Relaxed structures from a DFT study of an adlayer of Me-amd on Sc/Si-terminated ScSi(010) (axes c < a < b)

They can include metastable forms and reference structures, such as a clean host or a free molecule. Learned potentials proposed many of the starting structures, and made any amorphous part.

A slab (32 C, 72 H, 16 N, 44 Sc and 44 Si atoms), relaxed in rev-vdW-DF2 with the first 44 atoms held:
208
Lattice="13.552 0 0 -4.034 11.804 0 0 0 27.5" pbc="T T F"
Sc 0.741 0.536 6
Sc 8.998 1.61 6
Sc 3.703 2.683 6
Sc 11.96 3.756 6
Sc 6.666 4.829 6
Sc 1.371 5.902 6
Sc 9.628 6.975 6
Sc 4.334 8.048 6
Sc -0.961 9.121 6
Sc 7.296 10.194 6
Sc 2.001 11.267 6
Si 3.388 0 6.562
Si 11.645 1.073 6.562
Si 6.35 2.146 6.562
Si 1.056 3.219 6.562
Si 9.313 4.292 6.562
Si 4.018 5.365 6.562
Si -1.276 6.439 6.562
Si 6.981 7.512 6.562
Si 1.686 8.585 6.562
Si 9.943 9.658 6.562
Si 4.649 10.731 6.562
Si 10.164 0 8.182
Si 4.869 1.073 8.182
Si -0.425 2.146 8.182
Si 7.832 3.219 8.182
Si 2.537 4.292 8.182
Si 10.794 5.365 8.182
Si 5.5 6.439 8.182
Si 0.205 7.512 8.182
Si 8.462 8.585 8.182
Si 3.167 9.658 8.182
Si -2.127 10.731 8.182
Sc 7.517 0.536 8.744
Sc 2.222 1.61 8.744
Sc 10.479 2.683 8.744
Sc 5.184 3.756 8.744
Sc -0.11 4.829 8.744
Sc 8.147 5.902 8.744
Sc 2.852 6.975 8.744
Sc -2.442 8.048 8.744
Sc 5.815 9.121 8.744
Sc 0.52 10.194 8.744
Sc 8.777 11.267 8.744
Sc 10.164 0.012 10.95
Sc 4.848 1.075 10.945
Sc -0.443 2.144 10.941
Sc 2.542 4.29 10.928
Sc 10.806 5.358 10.935
Sc 0.205 7.503 10.921
Sc 3.18 9.68 10.928
Sc 7.827 3.23 10.959
Sc 5.531 6.448 10.957
Sc 8.485 8.568 10.98
Sc -2.147 10.719 10.956
Si 7.497 0.562 11.5
Si 2.196 1.613 11.497
Si 10.466 2.706 11.499
Si 5.184 3.761 11.517
Si -0.098 4.814 11.495
Si 8.174 5.894 11.534
Si 2.875 6.981 11.472
Si -2.445 8.021 11.467
Si 5.853 9.13 11.521
Si 0.506 10.193 11.485
Si 8.776 11.251 11.494
Si 3.662 2.694 13.048
Si 1.398 5.888 13.042
Si 4.331 8.084 13.042
Si -1.007 9.087 13.049
Si 0.711 0.542 13.064
Si 8.969 1.654 13.063
Si 11.954 3.773 13.103
Si 6.688 4.809 13.087
Si 9.688 6.948 13.078
Si 7.379 10.161 13.134
Si 2.001 11.276 13.09
Sc 1.642 8.548 13.634
Sc 11.634 1.099 13.675
Sc -1.211 6.423 13.705
Sc 4.712 10.789 13.707
Sc -0.736 11.726 13.711
Sc 4.01 5.487 13.79
Sc 6.229 2.071 13.961
Sc 1.063 3.322 13.982
Sc 7.024 7.455 13.982
Sc 9.367 4.236 14.127
Sc 10.03 9.617 14.268
H 2.31 1.972 15.06
H 7.593 3.385 15.085
H 5.262 3.944 15.153
H 0.631 11.252 15.339
H 12.655 2.303 15.441
H 2.192 9.767 15.485
N 1.029 8.062 15.594
H 4.073 9.756 15.649
N -1.489 11.139 15.636
N 11.08 0.973 15.67
N -0.526 6.428 15.714
N 4.213 6.415 15.744
N 5.253 11.423 15.657
H 2.473 5.211 15.82
H 6.529 5.337 15.834
N 8.165 6.617 15.756
N 5.877 7.999 15.787
H 8.026 1.792 15.874
H 7.506 9.266 15.886
H 1.017 1.23 16.015
C 1.758 2.036 16.036
C 8.009 2.891 16.017
C 4.844 3.421 16.045
H 3.747 3.488 15.979
H 11.177 5.454 15.98
N 9.975 8.08 15.958
N 5.351 2.065 16.072
C -0.136 11.034 16.122
N 1.209 3.358 16.235
C 2.003 8.925 16.189
N -3.666 10.826 16.248
C 12.049 1.849 16.261
N 9.286 3.482 16.327
H -0.937 4.451 16.262
C 0.263 7.275 16.348
H 2.954 8.407 16.345
H -1.649 8.833 16.254
C 4.235 10.644 16.292
C 10.128 0.365 16.355
C -1.344 5.458 16.397
C 4.928 7.321 16.418
H 3.301 11.213 16.444
C 3.119 5.819 16.479
C 7.276 5.753 16.514
C 9.145 7.174 16.482
H 0.068 10.014 16.459
C 6.746 8.846 16.56
C -2.416 11.053 16.606
H 2.57 1.778 16.735
H 7.229 3.124 16.741
H 11.622 2.703 16.809
C -2.451 8.359 16.83
H 12.763 1.316 16.895
H 5.188 4.036 16.893
H 2.456 6.557 16.927
H 7.922 10.903 16.866
H 0.095 11.741 16.916
H 7.829 4.944 16.984
H 6.231 9.691 17.022
H 1.723 9.432 17.126
C 5.468 1.583 17.344
H 3.447 5.155 17.293
H 6.737 6.282 17.314
H -2.054 7.443 17.259
H 4.517 10.215 17.269
C 8.902 10.753 17.307
H 7.275 8.309 17.365
H -1.446 5.614 17.473
N 6.22 0.543 17.588
C 1.067 3.615 17.592
C 9.531 3.516 17.684
H -2.727 8.998 17.68
C 0.277 7.508 17.84
H 8.91 9.77 17.815
C 10.019 0.448 17.857
C 4.689 7.489 17.913
C 9.297 6.812 17.953
H -0.043 8.544 18.044
H 0.701 1.495 18.068
H 3.847 2.851 18.148
N 10.693 3.901 18.133
N 1.117 4.815 18.085
H 10.029 6.002 18.077
H 3.697 7.91 18.136
C -1.958 11.162 18.054
H 9.03 11.523 18.084
H 2.563 0.322 18.242
H 8.979 0.632 18.152
H 1.29 7.398 18.247
H 10.661 1.238 18.262
H -1.207 10.389 18.27
H 6.282 11.295 18.32
H 7.793 2.314 18.351
H 4.719 6.504 18.406
H 8.358 6.465 18.394
H -0.371 6.824 18.389
H 5.439 8.132 18.384
C 4.716 2.271 18.482
H 9.634 7.674 18.543
C 0.873 2.451 18.558
C 8.44 3.13 18.688
H -2.773 11.042 18.771
H 7.792 4 18.904
H 2.948 10.942 18.922
C 2.226 11.776 18.914
H 5.384 2.963 19.026
H 4.375 1.527 19.216
H 1.735 2.337 19.236
H -0.001 2.667 19.193
H 1.252 11.352 19.242
C 1.178 4.948 19.525
H 8.892 2.825 19.638
C 10.918 4.042 19.552
H 6.579 0.68 19.707
H 11.87 4.574 19.705
H 1.295 6.008 19.797
H 2.046 4.411 19.96
H 11.012 3.068 20.081
H 0.286 4.577 20.068
H 10.139 4.621 20.089

A slab (32 C, 72 H, 16 N, 44 Sc and 44 Si atoms), relaxed in rev-vdW-DF2 with the first 44 atoms held:
208
Lattice="13.552 0 0 -4.034 11.804 0 0 0 27.5" pbc="T T F"
Sc 0.741 0.536 6
Sc 8.998 1.61 6
Sc 3.703 2.683 6
Sc 11.96 3.756 6
Sc 6.666 4.829 6
Sc 1.371 5.902 6
Sc 9.628 6.975 6
Sc 4.334 8.048 6
Sc -0.961 9.121 6
Sc 7.296 10.194 6
Sc 2.001 11.267 6
Si 3.388 0 6.562
Si 11.645 1.073 6.562
Si 6.35 2.146 6.562
Si 1.056 3.219 6.562
Si 9.313 4.292 6.562
Si 4.018 5.365 6.562
Si -1.276 6.439 6.562
Si 6.981 7.512 6.562
Si 1.686 8.585 6.562
Si 9.943 9.658 6.562
Si 4.649 10.731 6.562
Si 10.164 0 8.182
Si 4.869 1.073 8.182
Si -0.425 2.146 8.182
Si 7.832 3.219 8.182
Si 2.537 4.292 8.182
Si 10.794 5.365 8.182
Si 5.5 6.439 8.182
Si 0.205 7.512 8.182
Si 8.462 8.585 8.182
Si 3.167 9.658 8.182
Si -2.127 10.731 8.182
Sc 7.517 0.536 8.744
Sc 2.222 1.61 8.744
Sc 10.479 2.683 8.744
Sc 5.184 3.756 8.744
Sc -0.11 4.829 8.744
Sc 8.147 5.902 8.744
Sc 2.852 6.975 8.744
Sc -2.442 8.048 8.744
Sc 5.815 9.121 8.744
Sc 0.52 10.194 8.744
Sc 8.777 11.267 8.744
Sc 10.163 0.013 10.95
Sc 4.847 1.076 10.945
Sc -0.443 2.145 10.941
Sc 2.541 4.291 10.928
Sc 10.805 5.359 10.935
Sc 0.204 7.505 10.921
Sc 3.179 9.681 10.927
Sc 7.826 3.231 10.959
Sc 5.53 6.449 10.957
Sc 8.484 8.569 10.98
Sc -2.148 10.72 10.956
Si 7.496 0.563 11.5
Si 2.195 1.614 11.497
Si 10.465 2.707 11.499
Si 5.183 3.762 11.517
Si -0.099 4.816 11.495
Si 8.174 5.895 11.535
Si 2.874 6.982 11.472
Si -2.446 8.022 11.467
Si 5.852 9.131 11.52
Si 0.505 10.194 11.485
Si 8.775 11.252 11.494
Si 3.661 2.695 13.049
Si 1.397 5.89 13.042
Si 4.33 8.085 13.041
Si -1.008 9.089 13.049
Si 0.71 0.544 13.064
Si 8.968 1.656 13.063
Si 11.953 3.775 13.103
Si 6.687 4.811 13.087
Si 9.687 6.95 13.078
Si 7.378 10.163 13.133
Si 1.999 11.277 13.091
Sc 1.64 8.55 13.634
Sc 11.633 1.101 13.675
Sc -1.212 6.425 13.704
Sc 4.711 10.791 13.706
Sc -0.737 11.727 13.712
Sc 4.009 5.488 13.79
Sc 6.228 2.073 13.961
Sc 1.061 3.324 13.983
Sc 7.022 7.457 13.983
Sc 9.367 4.238 14.127
Sc 10.027 9.619 14.267
H 2.306 1.974 15.063
H 7.593 3.389 15.084
H 5.26 3.947 15.155
H 0.628 11.259 15.342
H 12.654 2.305 15.441
H 2.186 9.772 15.485
N 1.025 8.066 15.593
H 4.07 9.761 15.646
N -1.492 11.143 15.638
N 11.078 0.977 15.669
N -0.53 6.432 15.714
N 4.211 6.419 15.744
N 5.251 11.428 15.655
H 2.474 5.211 15.819
H 6.529 5.338 15.836
N 8.162 6.622 15.757
N 5.874 8.003 15.787
H 8.026 1.797 15.875
H 7.505 9.267 15.887
H 1.013 1.235 16.021
C 1.754 2.04 16.039
C 8.008 2.897 16.017
C 4.842 3.425 16.046
H 3.745 3.489 15.98
H 11.17 5.464 15.982
N 9.972 8.084 15.959
N 5.351 2.069 16.073
C -0.139 11.042 16.126
N 1.206 3.363 16.236
C 1.999 8.93 16.188
N -3.669 10.83 16.248
C 12.047 1.852 16.26
N 9.286 3.487 16.326
H -0.947 4.455 16.258
C 0.259 7.28 16.348
H 2.95 8.412 16.343
H -1.651 8.837 16.254
C 4.232 10.648 16.29
C 10.125 0.37 16.354
C -1.349 5.463 16.396
C 4.925 7.326 16.417
H 3.298 11.218 16.442
C 3.117 5.822 16.478
C 7.274 5.757 16.516
C 9.142 7.18 16.483
H 0.067 10.024 16.466
C 6.743 8.849 16.56
C -2.42 11.057 16.606
H 2.567 1.785 16.738
H 7.228 3.131 16.74
H 11.62 2.707 16.808
C -2.454 8.363 16.83
H 12.76 1.319 16.896
H 5.184 4.039 16.895
H 2.451 6.56 16.923
H 7.919 10.907 16.864
H 0.09 11.752 16.918
H 7.828 4.95 16.988
H 6.229 9.697 17.019
H 1.719 9.435 17.126
C 5.469 1.586 17.344
H 3.446 5.162 17.295
H 6.733 6.287 17.314
H -2.057 7.447 17.26
H 4.515 10.217 17.266
C 8.899 10.757 17.305
H 7.269 8.313 17.367
H -1.448 5.617 17.473
N 6.222 0.547 17.588
C 1.064 3.622 17.593
C 9.531 3.522 17.683
H -2.728 9.002 17.68
C 0.273 7.513 17.84
H 8.905 9.774 17.814
C 10.015 0.453 17.856
C 4.683 7.496 17.912
C 9.291 6.822 17.955
H -0.049 8.549 18.042
H 0.69 1.503 18.071
H 3.845 2.85 18.148
N 10.693 3.909 18.132
N 1.116 4.822 18.084
H 10.019 6.007 18.082
H 3.687 7.907 18.133
C -1.963 11.167 18.055
H 9.026 11.526 18.083
H 2.555 0.329 18.244
H 8.976 0.639 18.151
H 1.285 7.404 18.246
H 10.66 1.242 18.26
H 7.789 2.324 18.349
H -1.211 10.396 18.271
H 6.278 11.3 18.319
H 4.722 6.512 18.407
H 8.349 6.482 18.396
H -0.375 6.829 18.39
H 5.427 8.147 18.382
C 4.716 2.273 18.483
H 9.632 7.683 18.543
C 0.867 2.459 18.56
C 8.441 3.135 18.687
H -2.779 11.046 18.771
H 7.799 4.007 18.911
H 2.951 10.945 18.92
C 2.228 11.779 18.913
H 5.382 2.966 19.026
H 4.376 1.529 19.217
H 1.731 2.342 19.235
H -0.003 2.679 19.197
H 1.254 11.352 19.239
C 10.918 4.046 19.55
C 1.178 4.956 19.524
H 8.895 2.822 19.634
H 6.578 0.681 19.707
H 11.868 4.58 19.705
H 1.301 6.016 19.794
H 2.043 4.415 19.961
H 11.014 3.072 20.077
H 0.284 4.591 20.068
H 10.138 4.622 20.089

A slab (44 Sc and 44 Si atoms), relaxed in rev-vdW-DF2 with the first 44 atoms held:
88
Lattice="13.552 0 0 -4.034 11.804 0 0 0 27.5" pbc="T T F"
Sc 0.741 0.536 6
Sc 8.998 1.61 6
Sc 3.703 2.683 6
Sc 11.96 3.756 6
Sc 6.666 4.829 6
Sc 1.371 5.902 6
Sc 9.628 6.975 6
Sc 4.334 8.048 6
Sc -0.961 9.121 6
Sc 7.296 10.194 6
Sc 2.001 11.267 6
Si 3.388 0 6.562
Si 11.645 1.073 6.562
Si 6.35 2.146 6.562
Si 1.056 3.219 6.562
Si 9.313 4.292 6.562
Si 4.018 5.365 6.562
Si -1.276 6.439 6.562
Si 6.981 7.512 6.562
Si 1.686 8.585 6.562
Si 9.943 9.658 6.562
Si 4.649 10.731 6.562
Si 10.164 0 8.182
Si 4.869 1.073 8.182
Si -0.425 2.146 8.182
Si 7.832 3.219 8.182
Si 2.537 4.292 8.182
Si 10.794 5.365 8.182
Si 5.5 6.439 8.182
Si 0.205 7.512 8.182
Si 8.462 8.585 8.182
Si 3.167 9.658 8.182
Si -2.127 10.731 8.182
Sc 7.517 0.536 8.744
Sc 2.222 1.61 8.744
Sc 10.479 2.683 8.744
Sc 5.184 3.756 8.744
Sc -0.11 4.829 8.744
Sc 8.147 5.902 8.744
Sc 2.852 6.975 8.744
Sc -2.442 8.048 8.744
Sc 5.815 9.121 8.744
Sc 0.52 10.194 8.744
Sc 8.777 11.267 8.744
Sc 10.164 0 10.941
Sc 4.869 1.073 10.941
Sc -0.426 2.146 10.941
Sc 7.832 3.219 10.941
Sc 2.536 4.292 10.941
Sc 10.795 5.366 10.941
Sc 5.5 6.438 10.941
Sc 0.205 7.511 10.941
Sc 8.463 8.585 10.941
Sc 3.168 9.658 10.941
Sc -2.127 10.731 10.941
Si 7.517 0.536 11.496
Si 2.222 1.61 11.496
Si 10.479 2.683 11.496
Si 5.184 3.756 11.496
Si -0.11 4.828 11.496
Si 8.147 5.902 11.496
Si 2.852 6.975 11.496
Si -2.443 8.048 11.496
Si 5.816 9.121 11.496
Si 0.521 10.194 11.496
Si 8.778 11.267 11.496
Si 0.741 0.536 13.166
Si 8.998 1.609 13.166
Si 3.703 2.683 13.165
Si 11.96 3.756 13.166
Si 6.666 4.829 13.165
Si 1.371 5.902 13.166
Si 9.628 6.975 13.165
Si 4.334 8.048 13.165
Si -0.961 9.121 13.166
Si 7.296 10.194 13.166
Si 2.002 11.267 13.166
Sc 3.388 0 13.569
Sc 11.645 1.073 13.569
Sc 6.35 2.146 13.569
Sc 1.056 3.219 13.57
Sc 9.313 4.292 13.57
Sc 4.018 5.365 13.568
Sc -1.276 6.438 13.569
Sc 6.981 7.511 13.57
Sc 1.687 8.584 13.569
Sc 9.944 9.658 13.569
Sc 4.649 10.73 13.57
